Relaxed structures: La2Al2Pb3Ge

A uniaxial stress strained La2Al2Pb3Ge along [11-20]. Positive strain is tensile. The atoms and the rest of the lattice relaxed, so that the only stress is the imposed one.

La2Al2Pb3Ge (P3m1), relaxed in HSE06:
{"group": "P3m1", "cell": {"a": 4.863, "c": 11.073}, "sites": [["Al", "1a", 0, 0, 0.6359], ["Al", "1c", "2/3", "1/3", 0.3646], ["Ge", "1a", 0, 0, 0.9857], ["La", "1b", "1/3", "2/3", 0.1856], ["La", "1b", "1/3", "2/3", 0.8158], ["Pb", "1a", 0, 0, 0.3807], ["Pb", "1c", "2/3", "1/3", 0.0108], ["Pb", "1c", "2/3", "1/3", 0.6208]]}

La2Al2Pb3Ge (P3m1), -1.6% uniaxial strain along [11-20], relaxed in PBEsol:
{"group": "Cm", "cell": {"a": 8.476, "b": 4.766, "c": 10.864, "beta": 90.16}, "sites": [["Al", "2a", 0.1662, 0.5, 0.3566], ["Al", "2a", 0.3326, 0, 0.6449], ["Ge", "2a", 0.3375, 0, 0.9824], ["La", "2a", 0.4987, 0.5, 0.1851], ["La", "2a", 0.4988, 0.5, 0.8165], ["Pb", "2a", 0.1631, 0.5, 0.6207], ["Pb", "2a", 0.1675, 0.5, 0.0122], ["Pb", "2a", 0.3356, 0, 0.3816]]}

La2Al2Pb3Ge (P3m1), -1.6% uniaxial strain along [11-20], relaxed in HSE06:
{"group": "Cm", "cell": {"a": 8.507, "b": 4.786, "c": 11.101, "beta": 90.24}, "sites": [["Al", "2a", 0.1658, 0.5, 0.3659], ["Al", "2a", 0.3329, 0, 0.6345], ["Ge", "2a", 0.338, 0, 0.9854], ["La", "2a", 0.4985, 0.5, 0.816], ["La", "2a", 0.4986, 0.5, 0.1855], ["Pb", "2a", 0.1636, 0.5, 0.6216], ["Pb", "2a", 0.1675, 0.5, 0.0111], ["Pb", "2a", 0.335, 0, 0.38]]}

La2Al2Pb3Ge (P3m1), -0.8% uniaxial strain along [11-20], relaxed in PBEsol:
{"group": "Cm", "cell": {"a": 8.432, "b": 4.804, "c": 10.847, "beta": 90.07}, "sites": [["Al", "2a", 0.1665, 0.5, 0.3562], ["Al", "2a", 0.3329, 0, 0.6454], ["Ge", "2a", 0.3354, 0, 0.9827], ["La", "2a", 0.4994, 0.5, 0.8165], ["La", "2a", 0.4994, 0.5, 0.1851], ["Pb", "2a", 0.1649, 0.5, 0.6206], ["Pb", "2a", 0.1671, 0.5, 0.0119], ["Pb", "2a", 0.3345, 0, 0.3817]]}

La2Al2Pb3Ge (P3m1), -0.8% uniaxial strain along [11-20], relaxed in HSE06:
{"group": "Cm", "cell": {"a": 8.459, "b": 4.825, "c": 11.091, "beta": 90.11}, "sites": [["Al", "2a", 0.1663, 0.5, 0.3653], ["Al", "2a", 0.3331, 0, 0.6351], ["Ge", "2a", 0.3353, 0, 0.9855], ["La", "2a", 0.4993, 0.5, 0.8159], ["La", "2a", 0.4994, 0.5, 0.1856], ["Pb", "2a", 0.1652, 0.5, 0.6211], ["Pb", "2a", 0.1671, 0.5, 0.0109], ["Pb", "2a", 0.3342, 0, 0.3805]]}

La2Al2Pb3Ge (P3m1), +0.8% uniaxial strain along [11-20], relaxed in PBEsol:
{"group": "Cm", "cell": {"a": 8.345, "b": 4.882, "c": 10.817, "beta": 90.07}, "sites": [["Al", "2a", 0.1662, 0.5, 0.6458], ["Al", "2a", 0.3332, 0, 0.3557], ["Ge", "2a", 0.1687, 0.5, 0.983], ["La", "2a", 0.4994, 0.5, 0.8164], ["La", "2a", 0.4995, 0.5, 0.1851], ["Pb", "2a", 0.1679, 0.5, 0.3815], ["Pb", "2a", 0.3315, 0, 0.6207], ["Pb", "2a", 0.3337, 0, 0.0117]]}

La2Al2Pb3Ge (P3m1), +0.8% uniaxial strain along [11-20], relaxed in HSE06:
{"group": "Cm", "cell": {"a": 8.394, "b": 4.903, "c": 11.054, "beta": 90.09}, "sites": [["Al", "2a", 0.1664, 0.5, 0.6366], ["Al", "2a", 0.3331, 0, 0.3639], ["Ge", "2a", 0.1684, 0.5, 0.9858], ["La", "2a", 0.4994, 0.5, 0.8157], ["La", "2a", 0.4995, 0.5, 0.1857], ["Pb", "2a", 0.1675, 0.5, 0.381], ["Pb", "2a", 0.332, 0, 0.6205], ["Pb", "2a", 0.3338, 0, 0.0107]]}

La2Al2Pb3Ge (P3m1), +1.6% uniaxial strain along [11-20], relaxed in PBEsol:
{"group": "Cm", "cell": {"a": 8.308, "b": 4.921, "c": 10.801, "beta": 90.15}, "sites": [["Al", "2a", 0.1658, 0.5, 0.6461], ["Al", "2a", 0.3331, 0, 0.3554], ["Ge", "2a", 0.1705, 0.5, 0.9832], ["La", "2a", 0.4988, 0.5, 0.8163], ["La", "2a", 0.499, 0.5, 0.1851], ["Pb", "2a", 0.169, 0.5, 0.3815], ["Pb", "2a", 0.3299, 0, 0.6208], ["Pb", "2a", 0.334, 0, 0.0116]]}

La2Al2Pb3Ge (P3m1), +1.6% uniaxial strain along [11-20], relaxed in HSE06:
{"group": "Cm", "cell": {"a": 8.362, "b": 4.942, "c": 11.038, "beta": 90.18}, "sites": [["Al", "2a", 0.1662, 0.5, 0.6372], ["Al", "2a", 0.3328, 0, 0.3634], ["Ge", "2a", 0.1701, 0.5, 0.986], ["La", "2a", 0.4988, 0.5, 0.8157], ["La", "2a", 0.499, 0.5, 0.1857], ["Pb", "2a", 0.1682, 0.5, 0.3811], ["Pb", "2a", 0.3307, 0, 0.6204], ["Pb", "2a", 0.3342, 0, 0.0105]]}

La2Al2Pb3Ge (P3m1), +1.6% uniaxial strain along [11-20], other dimensions held, relaxed in PBEsol:
{"group": "Cm", "cell": {"a": 8.388, "b": 4.921, "c": 10.831, "beta": 90.0}, "sites": [["Al", "2a", 0.1663, 0.5, 0.6465], ["Al", "2a", 0.333, 0, 0.3551], ["Ge", "2a", 0.1691, 0.5, 0.9833], ["La", "2a", 0.4992, 0.5, 0.8163], ["La", "2a", 0.4994, 0.5, 0.1851], ["Pb", "2a", 0.1678, 0.5, 0.3819], ["Pb", "2a", 0.3314, 0, 0.6204], ["Pb", "2a", 0.3338, 0, 0.0114]]}

La2Al2Pb3Ge (P3m1), +1.6% uniaxial strain along [11-20], other dimensions held, relaxed in HSE06:
{"group": "Cm", "cell": {"a": 8.424, "b": 4.942, "c": 11.071, "beta": 90.0}, "sites": [["Al", "2a", 0.1665, 0.5, 0.6376], ["Al", "2a", 0.3328, 0, 0.3629], ["Ge", "2a", 0.169, 0.5, 0.9862], ["La", "2a", 0.499, 0.5, 0.8157], ["La", "2a", 0.4994, 0.5, 0.1857], ["Pb", "2a", 0.1675, 0.5, 0.3816], ["Pb", "2a", 0.3318, 0, 0.6198], ["Pb", "2a", 0.334, 0, 0.0104]]}
